Relaxed structures from a DFT study of these cases:
- a Si dangling bond (backed by two Si and one O) with added H near the interface of La-doped HfO2/SiO2 on Si(001)
- a Si dangling bond (backed by two Si and one O) near the interface of La-doped HfO2/SiO2 on Si(001)

They can include metastable forms and reference structures, such as a clean host or a free molecule. Learned potentials proposed many of the starting structures, and made any amorphous part.

A periodic cell (H5Hf29La4O128Si122, charge -1), relaxed in r2SCAN:
288
Lattice="10.8885 0 0 0 10.8885 0 -0.2157 0.2866 38.3443" pbc="T T T"
Si 7.369 1.527 0.129
Si 6.429 6.624 0.319
Si 3.568 9.502 0.293
Si 1.66 7.041 0.441
Si 9.264 3.995 0.46
Si 4.31 4.371 0.503
Si 9.967 10.074 0.484
Si 0.701 0.995 0.599
Si 5.552 2.646 1.471
Si 5.33 8.349 1.522
Si -0.002 8.24 1.625
Si 8.018 5.531 1.693
Si 2.509 0.062 1.77
Si 8.261 0.114 1.779
Si 10.77 2.811 1.813
Si 2.788 5.551 1.84
Si 4.068 1.436 2.908
Si 6.735 4.075 3.03
Si 9.449 6.92 2.959
Si 6.745 9.623 2.958
Si 1.331 4.175 3.069
Si 4.09 7.003 3.105
Si 9.451 1.506 3.236
Si 1.258 9.553 3.159
Si 5.376 0.08 4.348
Si 2.745 2.794 4.343
Si 5.412 5.517 4.383
Si 10.819 5.58 4.35
Si 8.094 8.257 4.36
Si 10.817 0.077 4.495
Si 8.062 2.834 4.52
Si 2.667 8.254 4.49
Si 1.407 1.43 5.727
Si 9.472 4.258 5.74
Si 6.697 1.423 5.797
Si 4.028 4.175 5.754
Si 1.281 6.877 5.794
Si 6.776 6.863 5.761
Si 4.04 9.63 5.787
Si 9.428 9.6 5.792
Si 0.102 2.952 6.93
Si 5.348 2.806 7.145
Si 2.651 5.503 7.128
Si 5.362 8.202 7.114
Si 10.808 8.247 7.145
Si 8 10.88 7.125
Si 2.686 0.08 7.161
Si 8.125 5.54 7.165
H 10.019 2.037 7.742
Si 3.998 1.45 8.532
Si 1.312 4.171 8.509
Si 6.733 4.166 8.497
Si 4 6.856 8.488
Si 9.466 6.896 8.53
Si 1.308 9.597 8.508
Si 6.689 9.555 8.508
Si 9.05 1.034 8.899
Si 10.823 5.518 9.848
Si 5.381 0.086 9.852
Si 2.61 2.775 9.873
Si 7.981 2.773 9.922
Si 5.361 5.512 9.852
Si 2.644 8.198 9.862
Si 8.086 8.241 9.864
Si -0.031 10.932 9.909
Si 9.453 4.117 11.145
Si 3.991 4.12 11.203
Si 6.739 6.86 11.22
Si 4.019 9.603 11.173
Si 9.449 9.61 11.203
Si 1.279 1.439 11.29
Si 6.66 1.419 11.323
Si 1.308 6.816 11.267
Si 8.085 5.407 12.501
Si 10.804 8.227 12.521
Si 5.381 8.274 12.542
Si 10.751 2.827 12.602
Si 2.667 5.403 12.62
Si 2.691 10.935 12.567
Si 8.121 10.965 12.59
Si 5.205 2.762 12.667
Si 9.459 6.793 13.781
Si 6.664 4.138 13.908
Si 4.031 6.872 13.861
Si 1.28 9.615 13.87
Si 9.396 1.491 14.001
Si 6.755 9.614 13.954
Si 3.863 1.405 14.124
Si 1.28 4.05 14.064
Si 0.286 0.451 15.094
Si 0.213 5.835 15.138
Si 7.909 7.905 15.095
Si 2.459 8.033 15.13
Si 5.611 5.783 15.201
Si 5.596 0.295 15.292
Si 7.745 2.609 15.319
Si 1.951 2.155 15.425
O 1.33 6.945 15.611
O 6.767 6.876 15.685
O 6.673 1.442 15.787
H 5.006 5.212 16.434
O 8.85 8.365 16.369
H 10.775 10.846 16.432
O 3.168 8.553 16.521
O 10.462 5.4 16.58
O 8.207 3.398 16.689
O 5.034 10.466 16.663
O 2 2.341 17.109
Si 3.78 9.763 17.38
O 2.62 10.808 17.721
Si 8.887 8.303 17.96
Si 8.125 3.95 18.198
Si 10.499 5.615 18.153
Si 1.894 1.236 18.317
O 7.22 5.291 18.368
O 7.412 7.966 18.526
O 9.411 9.726 18.473
O 9.864 7.093 18.572
O 0.35 0.812 18.655
O 9.599 4.4 18.732
O 1.088 5.588 18.809
O 4.306 9.165 18.806
O 7.5 2.79 19.116
O 5.172 6.683 19.095
Si 6.795 6.613 19.198
Si 10.284 10.669 19.457
O 2.571 1.672 19.725
Si 4.26 7.838 19.755
O 5.709 0.967 19.896
O 2.787 7.212 20.038
Si 2.034 5.77 20.102
O 3.191 4.645 20.154
Si 6.546 2.27 20.298
O 0.299 9.559 20.279
O 9.343 0.567 20.477
O 5.571 3.553 20.695
O 7.264 6.654 20.748
O 2.849 9.883 20.896
O 5.082 8.446 21.039
Hf 4.733 10.577 21.058
O 0.577 3.095 21.259
Si 4.25 4.281 21.324
O 1.05 5.664 21.418
La 9.918 7.402 21.463
Si 1.386 9.777 21.505
O 9.479 4.993 21.598
Hf 2.111 1.94 21.656
O 7.429 2.084 21.653
O 8.448 9.167 21.651
Si 0.04 4.412 21.981
Hf 8.332 0.268 22.143
O 4.894 5.557 22.083
O 1.053 0.305 22.255
O 3.922 0.929 22.332
Hf 6.765 8.278 22.318
O 3.441 3.4 22.406
O 6.289 10.386 22.373
La 7.313 4.584 22.489
O 1.064 8.545 22.452
O 7.8 6.791 23.157
O 9.598 0.549 23.578
O 0.024 4.15 23.566
O 2.62 6.808 23.719
O 10.2 7.396 23.75
O 5.276 8.122 23.834
O 1.953 1.976 23.944
Hf 4.467 6.362 23.922
O 5.791 2.56 24.076
Hf 3.992 1.768 24.196
O 7.559 9.11 24.338
Hf 0.455 0.799 24.53
O 6.178 5.15 24.464
Hf 1.121 7.871 24.458
Hf 8.629 7.465 24.965
O 1.337 9.921 24.962
O 4.152 10.817 25.015
Hf 5.858 9.73 25.25
Hf 10.714 4.294 25.523
O 0.771 6.05 25.473
O 8.982 5.468 25.567
O 10.383 2.161 25.731
Hf 5.989 3.665 25.782
O 4.173 5.863 25.864
O 4.201 2.681 26.173
O 9.858 8.455 26.228
O 2.241 7.94 26.306
O 7.701 2.969 26.407
O 4.813 8.673 26.569
Hf 2.775 9.88 26.566
O 6.665 10.902 26.631
O 1.872 0.864 26.776
O 1.53 4 26.8
Hf 2.315 5.943 26.785
O 7.429 7.392 26.813
Hf 5.396 6.86 27.348
Hf 9.168 1.983 27.432
O 6.315 5.037 27.351
O 9.879 4.097 27.533
Hf 8.3 5.454 27.538
O 9.694 10.91 27.714
Hf 3.197 1.984 27.827
O 4.079 10.894 27.945
Hf 9.025 8.789 27.988
O 3.794 5.964 28.296
O 1.085 6.138 28.41
O 1.748 9.553 28.426
Hf 6.159 0.346 28.518
O 9.241 6.814 28.681
O -0.137 2.145 28.797
Hf 0.679 4.059 28.799
O 7.625 1.778 28.939
O 5.052 2.129 29.046
O 7.425 9.604 29.009
Hf 0.376 11.062 29.119
O 2.522 3.392 29.151
O 5.79 7.227 29.289
O 8.036 4.651 29.427
O 10.37 9.166 29.471
O 2.287 0.926 29.587
Hf 1.17 7.735 29.709
O 3.234 8.02 29.83
Hf 3.264 10.039 29.98
Hf 6.713 3.291 30.129
O 5.272 10.223 30.143
Hf 4.144 6.173 30.242
O 5.117 4.432 30.519
O -0.045 4.648 30.648
Hf 6.48 8.633 30.623
O 2.183 5.805 30.838
Hf 9.093 5.898 30.812
O 8.12 7.627 30.891
O -0.164 7.155 31.021
O -0.072 0.532 31.132
La 3.599 2.348 31.153
O 1.511 9.245 31.203
O 6.121 2.007 31.645
O 1.195 2.911 31.729
O 5.133 7.441 31.741
O 7.873 4.264 31.835
Si 1.353 4.689 31.794
O 3.37 10.888 31.868
La 9.787 8.983 31.98
Si 0.071 1.785 32.154
O 9.458 2.33 32.279
O 7.261 9.602 32.445
O 2.963 4.313 32.53
O 9.264 6.53 32.919
Si 8.503 3.381 33.049
O 0.679 5.243 33.145
Hf 2.308 9.695 33.073
Si 6.043 1.967 33.271
Si 4.654 7.439 33.309
O 3.121 7.927 33.355
O 4.835 3.04 33.606
O 0.558 1.319 33.651
O 4.823 5.864 33.731
O 5.778 0.462 33.797
Si 3.993 4.458 33.773
O 7.4 2.555 33.896
Si 10.159 5.607 33.867
O 0.316 9.723 33.867
Si 6.498 9.869 33.863
O 9.353 4.215 34.119
O 5.526 8.568 34.09
O 3.078 10.664 34.624
Si 0.065 11.093 34.758
O 9.441 0.557 35.216
O 3.268 4.465 35.184
O 7.427 9.901 35.199
O 10.513 6.202 35.317
Si 2.636 0.423 36.014
O 2.763 2.041 35.995
O 1.012 11.021 36.064
Si 8.271 10.847 36.217
Si 2.51 3.598 36.308
O 0.964 4.088 36.304
Si 0.114 5.435 36.656
O 7.276 1.008 36.994
O 3.488 10.669 37.241
O 9.083 9.997 37.336
H 6.852 7.435 37.427
O 9.714 5.019 37.515
O 0.997 6.508 37.453
H 0.853 1.835 37.631
O 3.169 3.954 37.715
O 8.06 3.136 38.173
O 5.101 5.776 38.175
O 2.434 8.5 38.207

A periodic cell (H5Hf29La4O128Si122, net moment 1 μB), relaxed in r2SCAN:
288
Lattice="10.8885 0 0 0 10.8885 0 -0.2157 0.2866 38.3443" pbc="T T T"
Si 7.339 1.495 0.139
Si 6.417 6.597 0.317
Si 3.552 9.472 0.284
Si 9.242 3.966 0.459
Si 4.285 4.346 0.506
Si 1.637 7.007 0.451
Si 9.94 10.034 0.489
Si 0.677 0.956 0.597
Si 5.516 2.62 1.486
Si 5.312 8.319 1.515
Si 10.87 8.206 1.642
Si 8.002 5.504 1.696
Si 2.49 0.033 1.764
Si 8.243 0.086 1.787
Si 10.747 2.775 1.812
Si 2.767 5.519 1.852
Si 4.022 1.413 2.929
Si 6.725 9.592 2.949
Si 6.712 4.052 3.028
Si 9.434 6.876 2.976
Si 1.307 4.136 3.073
Si 4.076 6.977 3.101
Si 9.431 1.481 3.241
Si 1.246 9.529 3.16
Si 5.356 0.054 4.332
Si 2.683 2.756 4.386
Si 5.389 5.494 4.384
Si 10.796 5.519 4.37
Si 8.077 8.228 4.351
Si 10.805 0.051 4.492
Si 8.038 2.817 4.517
Si 2.66 8.228 4.488
Si 1.318 1.408 5.804
Si 6.666 1.406 5.782
Si 4.002 4.151 5.75
Si 9.455 4.189 5.786
Si 1.271 6.841 5.78
Si 6.761 6.847 5.753
Si 4.037 9.613 5.777
Si 9.415 9.569 5.776
Si 5.331 2.787 7.143
Si 10.799 2.795 7.122
Si 2.632 5.476 7.131
Si 5.382 8.213 7.107
Si 10.796 8.212 7.125
Si 8.046 10.924 7.117
Si 8.106 5.524 7.16
Si 2.677 10.931 7.166
Si 3.99 1.433 8.534
Si 9.377 1.441 8.454
Si 1.277 4.128 8.506
Si 6.721 4.144 8.492
Si 4.018 6.845 8.472
Si 9.462 6.881 8.519
Si 1.32 9.518 8.492
Si 6.719 9.576 8.496
H 0.879 1.11 8.726
Si 0.044 0.179 9.764
Si 5.392 0.082 9.852
Si 2.622 2.784 9.894
Si 8.039 2.76 9.864
Si -0.053 5.519 9.853
Si 5.381 5.516 9.856
Si 2.673 8.172 9.868
Si 8.105 8.254 9.856
Si 9.463 4.12 11.143
Si 4.008 4.141 11.205
Si 6.751 6.881 11.217
Si 4.034 9.602 11.174
Si 9.473 9.667 11.155
Si 6.69 1.428 11.299
Si 1.299 1.461 11.329
Si 1.319 6.826 11.263
Si 8.108 5.435 12.498
Si -0.056 8.3 12.486
Si 8.146 0.097 12.601
Si 10.766 2.851 12.623
Si 2.678 5.42 12.64
Si 5.398 8.284 12.551
Si 2.723 10.949 12.581
Si 5.263 2.787 12.655
Si 9.496 6.842 13.749
Si 6.706 4.152 13.917
Si 4.06 6.881 13.875
Si 1.307 9.635 13.877
Si 9.429 1.507 14.017
Si 6.782 9.619 13.954
Si 3.913 1.419 14.122
Si 1.297 4.064 14.084
Si 0.316 0.463 15.113
Si 0.232 5.86 15.143
Si 7.951 7.921 15.103
Si 2.491 8.051 15.136
Si 5.645 5.793 15.214
Si 5.632 0.301 15.302
Si 7.777 2.622 15.34
Si 1.983 2.174 15.441
O 1.36 6.96 15.592
O 6.81 6.882 15.666
O 6.707 1.449 15.786
H 5.043 5.228 16.449
O 8.89 8.378 16.368
H -0.087 10.853 16.445
O 3.19 8.581 16.514
O 10.457 5.453 16.572
O 8.229 3.419 16.695
O 5.069 10.463 16.656
O 2.025 2.361 17.11
Si 3.808 9.779 17.391
O 2.658 10.843 17.693
Si 8.91 8.322 17.969
Si 8.144 3.968 18.214
Si 10.519 5.639 18.157
Si 1.921 1.252 18.328
O 7.242 5.31 18.364
O 7.427 7.98 18.503
O 9.432 9.75 18.465
O 0.376 0.818 18.637
O 9.884 7.114 18.576
O 9.627 4.413 18.721
O 1.116 5.603 18.79
O 4.324 9.171 18.803
O 7.518 2.802 19.115
O 5.192 6.703 19.093
Si 6.814 6.634 19.2
Si 10.312 10.682 19.462
O 2.596 1.682 19.73
Si 4.277 7.851 19.768
O 5.733 0.972 19.897
O 2.803 7.221 20.036
O 3.215 4.659 20.146
Si 2.053 5.777 20.1
Si 6.567 2.276 20.305
O 0.332 9.567 20.263
O 9.378 0.583 20.481
O 5.589 3.556 20.695
O 7.291 6.679 20.742
O 2.882 9.879 20.89
O 5.109 8.46 21.042
Hf 4.76 10.595 21.079
O 0.585 3.095 21.247
Si 4.268 4.289 21.323
O 1.057 5.661 21.403
La 9.932 7.407 21.483
Si 1.417 9.776 21.498
O 9.486 4.997 21.573
Hf 2.121 1.95 21.672
O 7.456 2.093 21.654
O 8.47 9.183 21.65
Si 0.042 4.409 21.97
O 4.923 5.561 22.079
O 1.082 0.3 22.248
Hf 8.366 0.278 22.154
O 3.936 0.943 22.338
Hf 6.789 8.292 22.329
O 3.45 3.416 22.402
O 1.086 8.538 22.435
O 6.316 10.402 22.384
La 7.333 4.587 22.504
O 7.83 6.8 23.151
O 9.633 0.55 23.587
O 0.006 4.147 23.554
O 2.644 6.8 23.69
O 10.219 7.41 23.761
O 5.293 8.126 23.835
O 1.962 1.986 23.935
Hf 4.49 6.362 23.921
O 5.792 2.576 24.076
Hf 4.002 1.77 24.214
O 7.574 9.112 24.341
Hf 1.154 7.858 24.444
O 6.205 5.163 24.469
Hf 0.486 0.799 24.56
O 1.359 9.904 24.948
Hf 8.645 7.471 24.975
O 4.172 10.815 25.011
Hf 5.871 9.728 25.259
Hf 10.717 4.288 25.52
O 0.797 6.031 25.451
O 8.996 5.474 25.572
O 10.386 2.158 25.74
Hf 5.992 3.677 25.786
O 4.182 5.85 25.859
O 4.209 2.685 26.178
O 9.856 8.46 26.245
O 2.252 7.924 26.301
O 7.702 2.976 26.409
O 4.812 8.672 26.57
Hf 2.778 9.869 26.562
O 6.671 10.9 26.642
O 1.891 0.873 26.707
O 1.532 3.986 26.804
Hf 2.321 5.927 26.785
O 7.429 7.396 26.818
Hf 9.163 1.98 27.436
O 6.319 5.04 27.358
Hf 5.395 6.859 27.351
O 9.88 4.093 27.532
Hf 8.304 5.452 27.541
O 9.684 10.908 27.729
Hf 3.183 1.984 27.816
O 4.066 10.893 27.943
Hf 9.01 8.791 27.996
O 3.795 5.952 28.293
O 1.08 6.131 28.404
O 1.724 9.56 28.412
Hf 6.148 0.348 28.525
O 9.238 6.811 28.69
O -0.145 2.139 28.805
Hf 0.672 4.055 28.804
O 7.614 1.779 28.942
O 5.038 2.127 29.047
O 7.413 9.606 29.024
O 2.514 3.387 29.153
Hf 0.352 11.056 29.15
O 5.776 7.229 29.292
O 8.035 4.644 29.428
O 10.35 9.161 29.486
O 2.267 0.922 29.573
Hf 1.149 7.731 29.698
O 3.212 8.016 29.812
Hf 3.248 10.035 29.968
Hf 6.701 3.292 30.13
O 5.254 10.219 30.143
Hf 4.129 6.17 30.24
O 5.106 4.433 30.521
Hf 6.463 8.63 30.627
O -0.054 4.64 30.654
O 2.171 5.797 30.839
Hf 9.083 5.894 30.811
O 8.101 7.617 30.898
O -0.172 7.148 31.024
La 3.587 2.346 31.144
O -0.084 0.527 31.16
O 1.497 9.247 31.19
O 6.109 2.007 31.648
O 1.184 2.905 31.743
O 5.11 7.437 31.744
O 7.858 4.268 31.84
Si 1.341 4.685 31.798
O 3.353 10.888 31.86
La 9.766 8.97 31.984
Si 0.057 1.788 32.173
O 9.445 2.336 32.289
O 2.95 4.31 32.534
O 7.243 9.596 32.452
O 9.256 6.539 32.928
Si 8.486 3.385 33.055
Hf 2.289 9.693 33.057
O 0.667 5.237 33.152
Si 6.03 1.966 33.273
Si 4.629 7.437 33.31
O 3.096 7.926 33.353
O 4.823 3.038 33.615
O 0.534 1.327 33.679
O 4.799 5.865 33.746
O 5.766 0.461 33.805
Si 3.978 4.453 33.776
O 7.386 2.554 33.902
Si 10.146 5.606 33.869
O 0.301 9.723 33.868
Si 6.475 9.863 33.864
O 9.332 4.22 34.127
O 5.499 8.567 34.094
O 3.066 10.658 34.617
Si 0.05 11.083 34.766
O 9.429 0.538 35.249
O 3.249 4.447 35.19
O 7.403 9.886 35.206
O 10.503 6.189 35.328
Si 2.623 0.4 36.008
O 2.753 2.017 36.024
O 1.001 10.998 36.074
Si 8.249 10.82 36.224
Si 2.493 3.577 36.307
O 0.943 4.057 36.314
Si 0.091 5.404 36.654
O 7.254 0.977 37.015
O 3.474 10.632 37.237
H 6.84 7.404 37.425
O 9.046 9.959 37.353
O 9.689 4.984 37.514
O 0.967 6.468 37.477
H 0.819 1.804 37.63
O 3.141 3.941 37.722
O 8.017 3.114 38.199
O 5.086 5.748 38.191
O 2.413 8.467 38.227

A periodic cell (H5Hf29La4O128Si122, charge +1), relaxed in r2SCAN:
288
Lattice="10.8885 0 0 0 10.8885 0 -0.2157 0.2866 38.3443" pbc="T T T"
Si 7.362 1.498 0.114
Si 6.427 6.602 0.301
Si 3.568 9.472 0.259
Si 9.259 3.975 0.444
Si 1.654 6.997 0.425
Si 4.29 4.349 0.486
Si 9.944 10.032 0.474
Si 0.684 0.956 0.575
Si 5.55 2.627 1.444
Si 5.324 8.325 1.502
Si 10.876 8.191 1.61
Si 2.502 0.033 1.735
Si 8.011 5.505 1.684
Si 8.252 0.093 1.779
Si 10.762 2.777 1.795
Si 2.78 5.522 1.845
Si 4.075 1.398 2.868
Si 6.74 9.591 2.94
Si 6.722 4.053 3.014
Si 9.446 6.871 2.968
Si 1.313 4.137 3.059
Si 4.089 6.981 3.089
Si 1.265 9.508 3.118
Si 9.442 1.496 3.224
Si 5.372 0.053 4.325
Si 2.774 2.781 4.299
Si 8.087 8.227 4.344
Si 5.4 5.501 4.373
Si 10.815 5.525 4.375
Si 10.781 10.891 4.435
Si 8.036 2.81 4.511
Si 2.667 8.226 4.477
Si 1.556 1.194 5.555
Si 6.753 6.865 5.749
Si 6.669 1.408 5.784
Si 4.018 4.16 5.751
Si 9.395 4.247 5.771
Si 1.271 6.862 5.782
Si 4.053 9.597 5.768
Si 9.414 9.564 5.785
H 0.714 2.263 6.381
Si 5.345 2.802 7.139
Si 2.637 5.5 7.118
Si 5.387 8.219 7.117
Si 10.801 8.232 7.138
Si 8.052 10.935 7.118
Si 8.075 5.565 7.184
Si 2.723 10.909 7.194
Si 10.59 3.025 7.356
Si 9.382 1.391 8.529
Si 4.002 1.466 8.532
Si 6.714 4.155 8.509
Si 4.004 6.866 8.482
Si 9.454 6.909 8.533
Si 1.277 9.581 8.514
Si 6.716 9.592 8.506
Si 1.304 4.213 8.566
Si 5.38 0.095 9.863
Si 10.831 0.099 9.865
Si 2.608 2.783 9.895
Si 8.029 2.769 9.893
Si 5.354 5.518 9.869
Si 10.812 5.563 9.901
Si 2.648 8.209 9.874
Si 8.078 8.257 9.877
Si 3.987 4.14 11.22
Si 9.449 4.133 11.169
Si 6.727 6.879 11.229
Si 4.023 9.613 11.185
Si 9.439 9.649 11.197
Si 6.674 1.432 11.323
Si 1.262 1.452 11.292
Si 1.309 6.861 11.295
Si 8.08 5.437 12.519
Si 10.798 8.296 12.531
Si 8.12 0.093 12.63
Si 10.757 2.848 12.624
Si 5.382 8.287 12.563
Si 2.694 10.958 12.572
Si 5.24 2.789 12.673
Si 2.66 5.425 12.651
Si 9.469 6.829 13.781
Si 6.68 4.156 13.935
Si 4.043 6.884 13.882
Si 1.285 9.649 13.886
Si 9.413 1.512 14.026
Si 6.76 9.614 13.977
Si 3.885 1.417 14.127
Si 1.284 4.061 14.093
Si 0.295 0.47 15.131
Si 7.931 7.919 15.132
Si 2.472 8.06 15.136
Si 5.617 5.796 15.236
Si 0.215 5.851 15.161
Si 5.607 0.299 15.313
Si 7.759 2.627 15.354
Si 1.966 2.174 15.46
O 1.339 6.966 15.57
O 6.782 6.883 15.68
O 6.685 1.451 15.773
O 8.879 8.377 16.379
H 5.005 5.23 16.462
O 3.175 8.587 16.504
H 10.769 10.85 16.455
O 10.465 5.438 16.59
O 8.213 3.421 16.701
O 5.045 10.468 16.662
O 2.018 2.362 17.117
Si 3.787 9.777 17.403
O 2.635 10.842 17.688
Si 8.903 8.319 17.988
Si 8.131 3.964 18.23
Si 10.515 5.63 18.181
Si 1.907 1.25 18.344
O 7.232 5.307 18.364
O 7.417 7.973 18.503
O 9.428 9.748 18.471
O 0.359 0.821 18.629
O 9.879 7.107 18.578
O 9.618 4.402 18.725
O 1.111 5.595 18.809
O 4.308 9.153 18.796
O 7.506 2.79 19.117
O 5.183 6.698 19.099
Si 6.804 6.629 19.211
Si 10.309 10.681 19.473
O 2.587 1.676 19.736
Si 4.271 7.847 19.781
O 5.734 0.958 19.908
O 2.799 7.215 20.05
Si 2.051 5.77 20.122
O 3.215 4.654 20.161
Si 6.563 2.266 20.319
O 0.342 9.569 20.256
O 9.378 0.581 20.491
O 5.585 3.543 20.705
O 7.289 6.673 20.746
O 2.892 9.87 20.894
O 5.116 8.461 21.041
Hf 4.763 10.594 21.107
O 0.582 3.094 21.243
Si 4.271 4.282 21.339
O 1.054 5.655 21.421
La 9.934 7.404 21.501
Si 1.422 9.772 21.498
O 9.48 4.995 21.559
O 8.467 9.183 21.645
Hf 2.114 1.952 21.688
O 7.458 2.085 21.663
Si 0.029 4.401 21.971
O 4.936 5.553 22.089
O 1.086 0.295 22.245
Hf 8.37 0.271 22.17
O 3.932 0.95 22.345
Hf 6.794 8.286 22.336
O 3.446 3.418 22.419
O 1.086 8.533 22.432
O 6.316 10.399 22.413
La 7.34 4.577 22.524
O 7.846 6.799 23.149
O 9.641 0.54 23.597
O -0.026 4.131 23.553
O 2.657 6.803 23.679
O 10.227 7.407 23.77
O 5.3 8.123 23.835
O 1.954 1.986 23.938
Hf 4.497 6.359 23.926
O 5.787 2.595 24.077
Hf 4 1.782 24.223
O 7.582 9.109 24.341
Hf 1.166 7.85 24.443
O 6.223 5.176 24.485
Hf 0.49 0.793 24.579
O 1.369 9.894 24.947
Hf 8.65 7.469 24.981
O 4.172 10.822 25.009
Hf 5.874 9.735 25.248
O 0.816 6.013 25.437
Hf 10.719 4.281 25.523
O 9.006 5.475 25.576
O 10.383 2.155 25.747
Hf 5.989 3.687 25.796
O 4.186 5.836 25.86
O 4.207 2.687 26.182
O 2.26 7.914 26.302
O 9.86 8.457 26.251
O 7.702 2.99 26.419
O 4.817 8.675 26.561
Hf 2.783 9.862 26.557
O 6.67 10.907 26.634
O 1.886 0.868 26.7
O 1.536 3.973 26.81
Hf 2.325 5.916 26.786
O 7.434 7.391 26.822
Hf 5.398 6.863 27.349
Hf 9.161 1.98 27.441
O 6.317 5.042 27.372
O 9.885 4.09 27.533
Hf 8.304 5.445 27.54
O 9.684 10.906 27.73
Hf 3.174 1.984 27.813
O 4.062 10.893 27.942
Hf 9.011 8.786 27.997
O 3.798 5.956 28.293
O 1.08 6.125 28.402
O 1.724 9.557 28.408
Hf 6.148 0.349 28.518
O 9.239 6.803 28.695
O -0.147 2.135 28.81
Hf 0.671 4.051 28.807
O 7.612 1.776 28.944
O 5.037 2.128 29.046
O 7.412 9.606 29.016
Hf 0.351 11.053 29.149
O 2.515 3.385 29.158
O 5.777 7.232 29.29
O 8.04 4.636 29.428
O 10.351 9.158 29.487
O 2.265 0.921 29.571
Hf 1.151 7.727 29.692
O 3.212 8.016 29.818
Hf 3.253 10.036 29.956
Hf 6.701 3.291 30.127
O 5.256 10.221 30.138
Hf 4.132 6.17 30.238
O 5.106 4.432 30.526
Hf 6.465 8.633 30.619
O -0.053 4.639 30.658
O 2.176 5.793 30.839
Hf 9.084 5.896 30.801
O 8.104 7.622 30.895
O -0.168 7.145 31.02
La 3.589 2.347 31.138
O -0.082 0.527 31.165
O 1.493 9.245 31.19
O 6.111 2.008 31.651
O 1.19 2.905 31.744
O 5.115 7.438 31.743
O 7.861 4.271 31.842
Si 1.343 4.685 31.796
O 3.358 10.881 31.855
La 9.769 8.971 31.974
Si 0.062 1.789 32.173
O 9.453 2.34 32.3
O 7.244 9.602 32.447
O 2.952 4.31 32.542
O 9.258 6.551 32.928
Hf 2.291 9.685 33.04
Si 8.489 3.391 33.056
O 0.668 5.236 33.153
Si 6.036 1.97 33.274
Si 4.636 7.438 33.306
O 3.101 7.923 33.355
O 4.831 3.041 33.625
O 0.544 1.33 33.682
O 5.772 0.466 33.815
Si 3.988 4.457 33.772
O 4.808 5.868 33.751
O 7.392 2.555 33.906
Si 10.146 5.612 33.858
O 0.308 9.72 33.874
Si 6.474 9.865 33.854
O 9.329 4.231 34.133
O 5.502 8.569 34.096
O 3.076 10.657 34.605
Si 0.065 11.082 34.76
O 3.264 4.454 35.195
O 7.407 9.882 35.202
O 9.446 0.538 35.261
O 10.51 6.195 35.321
Si 2.636 0.4 35.988
O 2.772 2.016 36.034
O 1.015 11.003 36.077
Si 8.257 10.814 36.206
Si 2.502 3.576 36.293
O 0.947 4.045 36.307
Si 0.108 5.402 36.63
O 7.265 0.976 37.009
O 3.491 10.634 37.227
H 6.855 7.409 37.415
O 9.039 9.954 37.356
O 9.714 5.005 37.521
O 1.002 6.453 37.458
H 0.818 1.815 37.614
O 3.131 3.943 37.725
O 8.047 3.114 38.188
O 5.09 5.757 38.187
O 2.433 8.46 38.223
